Relaxed structures from a DFT study of MoCl5 adsorbed on Mo(110), with half a layer of O in threefold hollows (2×1)

They can include metastable forms and reference structures, such as a clean host or a free molecule. Learned potentials proposed many of the starting structures, and made any amorphous part.

A slab (Cl5Mo65O8, net moment 2 μB), relaxed in r2SCAN+rVV10 with the first 32 atoms held:
78
Lattice="10.8912 0 0 -3.6304 10.2683 0 0 0 29" pbc="T T F"
Mo 0.908 1.284 5
Mo 3.63 1.284 5
Mo 6.353 1.284 5
Mo 9.076 1.284 5
Mo 0 3.851 5
Mo 2.723 3.851 5
Mo 5.446 3.851 5
Mo 8.168 3.851 5
Mo -0.908 6.418 5
Mo 1.815 6.418 5
Mo 4.538 6.418 5
Mo 7.261 6.418 5
Mo -1.815 8.985 5
Mo 0.908 8.985 5
Mo 3.63 8.985 5
Mo 6.353 8.985 5
Mo 0 0 7.223
Mo 2.723 0 7.223
Mo 5.446 0 7.223
Mo 8.168 0 7.223
Mo -0.908 2.567 7.223
Mo 1.815 2.567 7.223
Mo 4.538 2.567 7.223
Mo 7.261 2.567 7.223
Mo -1.815 5.134 7.223
Mo 0.908 5.134 7.223
Mo 3.63 5.134 7.223
Mo 6.353 5.134 7.223
Mo -2.723 7.701 7.223
Mo 0 7.701 7.223
Mo 2.723 7.701 7.223
Mo 5.446 7.701 7.223
Mo 3.605 1.292 9.416
Mo 9.061 1.306 9.446
Mo 2.708 3.859 9.412
Mo 1.803 6.438 9.415
Mo 7.248 6.423 9.447
Mo 0.885 9.002 9.418
Mo 6.336 8.997 9.425
Mo 0.889 1.301 9.493
Mo 6.349 1.288 9.476
Mo 5.44 3.843 9.469
Mo -0.011 3.871 9.492
Mo 8.154 3.861 9.462
Mo -0.913 6.43 9.484
Mo 4.542 6.42 9.477
Mo -1.829 8.993 9.485
Mo 3.628 8.995 9.475
Mo 5.324 0.071 11.611
Mo 10.787 0.059 11.637
Mo 4.421 2.659 11.609
Mo 3.535 5.207 11.608
Mo 2.612 7.784 11.611
Mo 8.052 7.801 11.642
Mo 1.837 2.533 11.686
Mo 7.261 2.541 11.717
Mo 9.878 2.642 11.717
Mo 0.952 5.103 11.667
Mo 6.364 5.123 11.727
Mo 9.01 5.191 11.674
Mo 0.024 7.676 11.676
Mo 5.446 7.682 11.683
Mo -0.892 10.241 11.692
Mo 4.545 10.232 11.685
O 1.291 0.909 12.811
O 6.71 0.868 12.79
O 5.81 3.445 12.82
O 0.491 3.513 12.832
O -0.389 6.063 12.807
O 4.892 6.068 12.798
O -1.393 8.624 12.808
O 4.02 8.616 12.799
Cl 7.786 5.724 13.818
Cl 8.816 2.475 14.143
Mo 8.591 4.133 15.798
Cl -0.74 5.704 16.106
Cl 6.552 4.581 16.601
Cl 9.265 2.687 17.405

A slab (Cl5Mo65O8, net moment 2.1 μB), relaxed in r2SCAN+rVV10 with the first 32 atoms held:
78
Lattice="10.8912 0 0 -3.6304 10.2683 0 0 0 29" pbc="T T F"
Mo 0.908 1.284 5
Mo 3.63 1.284 5
Mo 6.353 1.284 5
Mo 9.076 1.284 5
Mo 0 3.851 5
Mo 2.723 3.851 5
Mo 5.446 3.851 5
Mo 8.168 3.851 5
Mo -0.908 6.418 5
Mo 1.815 6.418 5
Mo 4.538 6.418 5
Mo 7.261 6.418 5
Mo -1.815 8.985 5
Mo 0.908 8.985 5
Mo 3.63 8.985 5
Mo 6.353 8.985 5
Mo 0 0 7.223
Mo 2.723 0 7.223
Mo 5.446 0 7.223
Mo 8.168 0 7.223
Mo -0.908 2.567 7.223
Mo 1.815 2.567 7.223
Mo 4.538 2.567 7.223
Mo 7.261 2.567 7.223
Mo -1.815 5.134 7.223
Mo 0.908 5.134 7.223
Mo 3.63 5.134 7.223
Mo 6.353 5.134 7.223
Mo -2.723 7.701 7.223
Mo 0 7.701 7.223
Mo 2.723 7.701 7.223
Mo 5.446 7.701 7.223
Mo 9.054 1.293 9.415
Mo 8.156 3.86 9.414
Mo 1.802 6.423 9.438
Mo 7.248 6.439 9.417
Mo 0.89 9.002 9.423
Mo 6.327 8.996 9.413
Mo 0.897 1.284 9.468
Mo 3.61 1.308 9.45
Mo 6.334 1.306 9.493
Mo 0.005 3.844 9.478
Mo 2.713 3.854 9.473
Mo 5.437 3.872 9.496
Mo -0.905 6.421 9.476
Mo 4.532 6.427 9.482
Mo -1.817 8.993 9.475
Mo 3.618 8.993 9.479
Mo 5.342 0.079 11.635
Mo 10.769 0.075 11.598
Mo 9.879 2.65 11.613
Mo 8.975 5.209 11.606
Mo 2.617 7.799 11.618
Mo 8.062 7.781 11.615
Mo 7.29 2.537 11.685
Mo 4.457 2.61 11.73
Mo 0.918 5.122 11.717
Mo 6.394 5.101 11.671
Mo 3.552 5.223 11.671
Mo 0.011 7.682 11.68
Mo 5.471 7.674 11.679
Mo -0.91 10.226 11.681
Mo 4.552 10.236 11.689
Mo 1.837 2.544 11.757
O 1.248 0.836 12.794
O 6.752 0.912 12.812
O 0.356 3.467 12.821
O 5.947 3.511 12.835
O -0.543 6.067 12.792
O 5.047 6.064 12.816
O -1.42 8.609 12.797
O 4.043 8.614 12.804
Cl 2.319 5.786 13.941
Cl 3.263 2.587 13.953
Mo 2.445 4.282 15.783
Cl 0.878 2.727 16.158
Cl 4.443 3.927 16.721
Cl 1.658 5.886 17.178

A slab (Cl5Mo65O8, net moment 2.4 μB), relaxed in r2SCAN+rVV10 with the first 32 atoms held:
78
Lattice="10.8912 0 0 -3.6304 10.2683 0 0 0 29" pbc="T T F"
Mo 0.908 1.284 5
Mo 3.63 1.284 5
Mo 6.353 1.284 5
Mo 9.076 1.284 5
Mo 0 3.851 5
Mo 2.723 3.851 5
Mo 5.446 3.851 5
Mo 8.168 3.851 5
Mo -0.908 6.418 5
Mo 1.815 6.418 5
Mo 4.538 6.418 5
Mo 7.261 6.418 5
Mo -1.815 8.985 5
Mo 0.908 8.985 5
Mo 3.63 8.985 5
Mo 6.353 8.985 5
Mo 0 0 7.223
Mo 2.723 0 7.223
Mo 5.446 0 7.223
Mo 8.168 0 7.223
Mo -0.908 2.567 7.223
Mo 1.815 2.567 7.223
Mo 4.538 2.567 7.223
Mo 7.261 2.567 7.223
Mo -1.815 5.134 7.223
Mo 0.908 5.134 7.223
Mo 3.63 5.134 7.223
Mo 6.353 5.134 7.223
Mo -2.723 7.701 7.223
Mo 0 7.701 7.223
Mo 2.723 7.701 7.223
Mo 5.446 7.701 7.223
Mo 3.615 1.301 9.436
Mo 9.061 1.288 9.418
Mo 2.712 3.869 9.429
Mo 8.161 3.868 9.426
Mo 1.809 6.424 9.407
Mo 7.263 6.437 9.444
Mo 0.895 9.006 9.418
Mo 6.344 9.005 9.444
Mo 0.904 1.299 9.471
Mo 6.331 1.302 9.489
Mo -0.021 3.873 9.474
Mo 5.426 3.859 9.491
Mo -0.914 6.433 9.493
Mo 4.528 6.419 9.453
Mo -1.831 9.001 9.501
Mo 3.629 8.987 9.473
Mo 5.314 0.093 11.627
Mo 1.782 2.511 11.645
Mo 9.843 2.611 11.615
Mo 6.357 5.142 11.587
Mo 3.455 5.199 11.65
Mo 2.636 7.747 11.604
Mo 10.732 0.073 11.687
Mo 7.287 2.541 11.664
Mo 4.396 2.612 11.707
Mo 0.896 5.095 11.657
Mo 0.051 7.668 11.659
Mo 5.45 7.707 11.711
Mo 8.125 7.754 11.671
Mo -0.901 10.242 11.683
Mo 4.5 10.254 11.67
Mo 8.948 5.198 11.771
O 1.336 0.927 12.816
O 6.734 0.933 12.796
O 0.35 3.46 12.773
O -0.395 6.08 12.831
O -1.285 8.613 12.809
O 3.97 8.631 12.79
O 5.943 3.503 12.85
O 5.033 5.995 12.883
Cl 6.86 8.669 13.622
Cl 3.342 3.781 13.9
Cl 7.995 5.401 14.182
Mo 5.667 4.734 14.509
Cl 6.176 3.023 15.924
Cl 5.038 6.359 15.983

A slab (Cl5Mo65O8, net moment 2 μB), relaxed in r2SCAN+rVV10 with the first 32 atoms held:
78
Lattice="10.8912 0 0 -3.6304 10.2683 0 0 0 29" pbc="T T F"
Mo 0.908 1.284 5
Mo 3.63 1.284 5
Mo 6.353 1.284 5
Mo 9.076 1.284 5
Mo 0 3.851 5
Mo 2.723 3.851 5
Mo 5.446 3.851 5
Mo 8.168 3.851 5
Mo -0.908 6.418 5
Mo 1.815 6.418 5
Mo 4.538 6.418 5
Mo 7.261 6.418 5
Mo -1.815 8.985 5
Mo 0.908 8.985 5
Mo 3.63 8.985 5
Mo 6.353 8.985 5
Mo 0 0 7.223
Mo 2.723 0 7.223
Mo 5.446 0 7.223
Mo 8.168 0 7.223
Mo -0.908 2.567 7.223
Mo 1.815 2.567 7.223
Mo 4.538 2.567 7.223
Mo 7.261 2.567 7.223
Mo -1.815 5.134 7.223
Mo 0.908 5.134 7.223
Mo 3.63 5.134 7.223
Mo 6.353 5.134 7.223
Mo -2.723 7.701 7.223
Mo 0 7.701 7.223
Mo 2.723 7.701 7.223
Mo 5.446 7.701 7.223
Mo 3.616 1.306 9.446
Mo 9.051 1.292 9.416
Mo 8.153 3.859 9.412
Mo 1.802 6.423 9.447
Mo 7.248 6.438 9.415
Mo 0.891 8.997 9.425
Mo 6.331 9.003 9.418
Mo 0.903 1.288 9.476
Mo 6.335 1.301 9.493
Mo -0.005 3.843 9.469
Mo 2.708 3.861 9.462
Mo 5.435 3.871 9.492
Mo -0.903 6.419 9.477
Mo 4.533 6.43 9.484
Mo -1.817 8.995 9.475
Mo 3.616 8.993 9.485
Mo 5.342 0.059 11.636
Mo 10.77 0.071 11.611
Mo 9.867 2.659 11.609
Mo 8.981 5.208 11.608
Mo 2.607 7.801 11.642
Mo 8.058 7.784 11.611
Mo 1.815 2.541 11.716
Mo 7.283 2.533 11.686
Mo 4.432 2.642 11.717
Mo 0.919 5.123 11.727
Mo 6.398 5.103 11.667
Mo 3.564 5.191 11.674
Mo 0.001 7.681 11.683
Mo 5.469 7.676 11.675
Mo -0.9 10.232 11.685
Mo 4.554 10.241 11.692
O 1.264 0.868 12.79
O 6.737 0.909 12.811
O 0.364 3.444 12.82
O 5.937 3.513 12.832
O -0.553 6.068 12.798
O 5.056 6.064 12.806
O -1.425 8.616 12.799
O 4.053 8.624 12.808
Cl 2.341 5.721 13.821
Cl 3.374 2.475 14.144
Mo 3.179 4.142 15.795
Cl 4.741 5.715 16.075
Cl 1.154 4.593 16.631
Cl 3.882 2.702 17.396

A slab (Cl5Mo65O8, net moment 2 μB), relaxed in rev-vdW-DF2 with the first 32 atoms held:
78
Lattice="10.9054 0 0 -3.6351 10.2817 0 0 0 29.0377" pbc="T T F"
Mo 0.909 1.286 5.007
Mo 3.635 1.286 5.007
Mo 6.361 1.286 5.007
Mo 9.088 1.286 5.007
Mo 0 3.856 5.007
Mo 2.727 3.856 5.007
Mo 5.453 3.856 5.007
Mo 8.179 3.856 5.007
Mo -0.909 6.426 5.007
Mo 1.817 6.426 5.007
Mo 4.544 6.426 5.007
Mo 7.27 6.426 5.007
Mo -1.817 8.997 5.007
Mo 0.909 8.997 5.007
Mo 3.635 8.997 5.007
Mo 6.361 8.997 5.007
Mo 0 0 7.232
Mo 2.727 0 7.232
Mo 5.453 0 7.232
Mo 8.179 0 7.232
Mo -0.909 2.57 7.232
Mo 1.817 2.57 7.232
Mo 4.544 2.57 7.232
Mo 7.27 2.57 7.232
Mo -1.817 5.141 7.232
Mo 0.909 5.141 7.232
Mo 3.635 5.141 7.232
Mo 6.361 5.141 7.232
Mo -2.727 7.711 7.232
Mo 0 7.711 7.232
Mo 2.727 7.711 7.232
Mo 5.453 7.711 7.232
Mo 9.061 1.294 9.426
Mo 8.162 3.865 9.423
Mo 7.256 6.447 9.425
Mo 0.891 9.01 9.436
Mo 6.338 9.016 9.428
Mo 0.904 1.29 9.488
Mo 3.62 1.308 9.457
Mo 6.341 1.303 9.506
Mo -0.006 3.85 9.482
Mo 2.71 3.867 9.473
Mo 5.439 3.876 9.504
Mo -0.905 6.427 9.49
Mo 1.804 6.431 9.46
Mo 4.538 6.44 9.494
Mo -1.821 9.007 9.487
Mo 3.619 9.005 9.496
Mo 10.779 0.076 11.626
Mo 9.874 2.665 11.624
Mo 8.988 5.221 11.624
Mo 8.066 7.802 11.625
Mo 5.343 0.07 11.654
Mo 1.805 2.548 11.724
Mo 7.284 2.542 11.696
Mo 4.434 2.65 11.734
Mo 0.913 5.135 11.744
Mo 6.398 5.116 11.677
Mo 3.568 5.204 11.689
Mo -0.005 7.696 11.695
Mo 5.467 7.693 11.684
Mo 2.609 7.818 11.654
Mo -0.91 10.251 11.695
Mo 4.551 10.261 11.701
O 1.268 0.875 12.815
O 6.753 0.914 12.837
O 0.361 3.452 12.843
O -0.554 6.078 12.826
O 5.066 6.079 12.831
O -1.423 8.63 12.824
O 4.06 8.638 12.832
O 5.949 3.523 12.856
Cl 2.347 5.696 13.843
Cl 3.395 2.465 14.167
Mo 3.172 4.124 15.812
Cl 4.748 5.69 16.102
Cl 1.134 4.568 16.637
Cl 3.86 2.686 17.431

A slab (Cl5Mo65O8, net moment 2 μB), relaxed in vdW-DF2 with the first 32 atoms held:
78
Lattice="11.1831 0 0 -3.7277 10.5435 0 0 0 29.7772" pbc="T T F"
Mo 0.932 1.318 5.134
Mo 3.727 1.318 5.134
Mo 6.523 1.318 5.134
Mo 9.319 1.318 5.134
Mo 0 3.954 5.134
Mo 2.796 3.954 5.134
Mo 5.592 3.954 5.134
Mo 8.387 3.954 5.134
Mo -0.932 6.59 5.134
Mo 1.864 6.59 5.134
Mo 4.66 6.59 5.134
Mo 7.456 6.59 5.134
Mo -1.864 9.226 5.134
Mo 0.932 9.226 5.134
Mo 3.727 9.226 5.134
Mo 6.523 9.226 5.134
Mo 0 0 7.417
Mo 2.796 0 7.417
Mo 5.592 0 7.417
Mo 8.387 0 7.417
Mo -0.932 2.636 7.417
Mo 1.864 2.636 7.417
Mo 4.66 2.636 7.417
Mo 7.456 2.636 7.417
Mo -1.864 5.272 7.417
Mo 0.932 5.272 7.417
Mo 3.727 5.272 7.417
Mo 6.523 5.272 7.417
Mo -2.796 7.907 7.417
Mo 0 7.907 7.417
Mo 2.796 7.907 7.417
Mo 5.592 7.907 7.417
Mo 0.932 1.325 9.732
Mo 3.715 1.341 9.697
Mo 6.509 1.333 9.747
Mo 9.291 1.327 9.668
Mo -0.007 3.951 9.724
Mo 2.779 3.971 9.709
Mo 8.368 3.966 9.664
Mo -0.923 6.589 9.735
Mo 1.855 6.593 9.709
Mo 4.659 6.603 9.742
Mo 7.441 6.611 9.667
Mo -1.863 9.236 9.732
Mo 0.91 9.238 9.673
Mo 3.715 9.234 9.738
Mo 6.501 9.25 9.67
Mo 5.576 3.976 9.751
Mo 11.043 0.073 11.932
Mo 10.102 2.725 11.919
Mo 9.201 5.35 11.924
Mo 2.661 8.029 11.942
Mo 8.256 8 11.921
Mo 5.467 0.055 11.95
Mo 1.858 2.589 12.001
Mo 7.482 2.591 11.998
Mo 4.51 2.733 12.018
Mo 6.582 5.239 11.983
Mo 3.637 5.303 12.019
Mo 0.016 7.874 12
Mo 5.628 7.875 11.989
Mo -0.906 10.5 12.001
Mo 4.691 10.511 12.008
Mo 0.963 5.249 12.051
O 1.312 0.9 13.109
O 6.909 0.923 13.129
O 0.364 3.512 13.124
O 6.085 3.602 13.14
O -0.567 6.215 13.12
O 5.189 6.229 13.128
O -1.459 8.838 13.119
O 4.16 8.844 13.125
Cl 2.434 5.713 14.281
Cl 3.646 2.396 14.811
Mo 3.42 4.097 16.442
Cl 5.013 5.735 16.524
Cl 1.339 4.582 17.258
Cl 4.183 2.77 18.172

A slab (Cl5Mo65O8, net moment 2.2 μB), relaxed in rev-vdW-DF2 with the first 32 atoms held:
78
Lattice="10.9054 0 0 -3.6351 10.2817 0 0 0 29.0377" pbc="T T F"
Mo 0.909 1.286 5.007
Mo 3.635 1.286 5.007
Mo 6.361 1.286 5.007
Mo 9.088 1.286 5.007
Mo 0 3.856 5.007
Mo 2.727 3.856 5.007
Mo 5.453 3.856 5.007
Mo 8.179 3.856 5.007
Mo -0.909 6.426 5.007
Mo 1.817 6.426 5.007
Mo 4.544 6.426 5.007
Mo 7.27 6.426 5.007
Mo -1.817 8.997 5.007
Mo 0.909 8.997 5.007
Mo 3.635 8.997 5.007
Mo 6.361 8.997 5.007
Mo 0 0 7.232
Mo 2.727 0 7.232
Mo 5.453 0 7.232
Mo 8.179 0 7.232
Mo -0.909 2.57 7.232
Mo 1.817 2.57 7.232
Mo 4.544 2.57 7.232
Mo 7.27 2.57 7.232
Mo -1.817 5.141 7.232
Mo 0.909 5.141 7.232
Mo 3.635 5.141 7.232
Mo 6.361 5.141 7.232
Mo -2.727 7.711 7.232
Mo 0 7.711 7.232
Mo 2.727 7.711 7.232
Mo 5.453 7.711 7.232
Mo 3.623 1.294 9.45
Mo 9.067 1.302 9.43
Mo 8.163 3.872 9.418
Mo 7.279 6.434 9.421
Mo 6.342 9.019 9.414
Mo 0.902 1.289 9.487
Mo 6.342 1.309 9.501
Mo -0.023 3.878 9.489
Mo 2.718 3.874 9.458
Mo 5.429 3.858 9.498
Mo -0.918 6.425 9.486
Mo 1.803 6.444 9.454
Mo 4.534 6.446 9.484
Mo -1.818 9.003 9.484
Mo 0.906 9.017 9.473
Mo 3.614 9.011 9.511
Mo 10.771 0.076 11.631
Mo 9.847 2.683 11.63
Mo 6.363 5.115 11.584
Mo 8.071 7.823 11.605
Mo 2.673 0.004 11.688
Mo 5.292 0.121 11.727
Mo 1.776 2.544 11.677
Mo 7.293 2.534 11.672
Mo 4.415 2.576 11.718
Mo 0.866 5.135 11.675
Mo 3.449 5.237 11.707
Mo -0.015 7.719 11.713
Mo 2.682 7.71 11.716
Mo 5.485 7.681 11.651
Mo 4.552 10.24 11.689
Mo 8.958 5.201 11.761
O 1.252 0.919 12.828
O 6.843 0.94 12.844
O 0.377 3.489 12.813
O 4.175 8.61 12.835
O -1.464 8.655 12.817
O 5.948 3.493 12.882
O 5.077 6.024 12.907
O -0.438 6.075 12.866
Cl 1.438 8.64 13.639
Cl 3.36 3.793 13.891
Cl 7.971 5.561 14.175
Mo 5.716 4.783 14.496
Cl 6.249 3.088 15.928
Cl 5.011 6.37 15.977

A slab (Cl5Mo65O8, net moment 2.2 μB), relaxed in vdW-DF2 with the first 32 atoms held:
78
Lattice="11.1831 0 0 -3.7277 10.5435 0 0 0 29.7772" pbc="T T F"
Mo 0.932 1.318 5.134
Mo 3.727 1.318 5.134
Mo 6.523 1.318 5.134
Mo 9.319 1.318 5.134
Mo 0 3.954 5.134
Mo 2.796 3.954 5.134
Mo 5.592 3.954 5.134
Mo 8.387 3.954 5.134
Mo -0.932 6.59 5.134
Mo 1.864 6.59 5.134
Mo 4.66 6.59 5.134
Mo 7.456 6.59 5.134
Mo -1.864 9.226 5.134
Mo 0.932 9.226 5.134
Mo 3.727 9.226 5.134
Mo 6.523 9.226 5.134
Mo 0 0 7.417
Mo 2.796 0 7.417
Mo 5.592 0 7.417
Mo 8.387 0 7.417
Mo -0.932 2.636 7.417
Mo 1.864 2.636 7.417
Mo 4.66 2.636 7.417
Mo 7.456 2.636 7.417
Mo -1.864 5.272 7.417
Mo 0.932 5.272 7.417
Mo 3.727 5.272 7.417
Mo 6.523 5.272 7.417
Mo -2.796 7.907 7.417
Mo 0 7.907 7.417
Mo 2.796 7.907 7.417
Mo 5.592 7.907 7.417
Mo 0.93 1.327 9.732
Mo 3.709 1.319 9.674
Mo 6.512 1.339 9.746
Mo 9.293 1.341 9.681
Mo -0.023 3.979 9.735
Mo 2.789 3.984 9.705
Mo 5.574 3.963 9.73
Mo 8.371 3.971 9.659
Mo -0.933 6.588 9.73
Mo 1.861 6.6 9.703
Mo 4.653 6.612 9.734
Mo 7.469 6.596 9.66
Mo -1.863 9.232 9.721
Mo 0.933 9.248 9.714
Mo 6.5 9.253 9.651
Mo 3.707 9.244 9.761
Mo 11.029 0.061 11.933
Mo 4.507 2.619 11.94
Mo 10.065 2.758 11.929
Mo 6.534 5.235 11.876
Mo 5.648 7.878 11.947
Mo 8.266 8.031 11.88
Mo 5.399 0.112 12.026
Mo 1.861 2.588 11.988
Mo 7.456 2.599 11.998
Mo 0.897 5.24 11.979
Mo -0.001 7.887 12
Mo 2.739 7.88 12.019
Mo -0.963 10.529 11.985
Mo 4.68 10.505 12.001
Mo 9.147 5.29 12.082
Mo 3.501 5.374 12.085
O 1.27 0.925 13.114
O 6.992 0.965 13.147
O 0.392 3.545 13.105
O -0.467 6.211 13.149
O 4.285 8.829 13.125
O -1.498 8.855 13.099
O 5.943 3.602 13.188
O 5.274 6.203 13.226
Cl 1.5 8.842 14.038
Cl 3.245 4.532 14.601
Cl 8.208 5.458 14.593
Mo 5.74 4.942 14.923
Cl 6.093 3.138 16.341
Cl 5.445 6.701 16.403
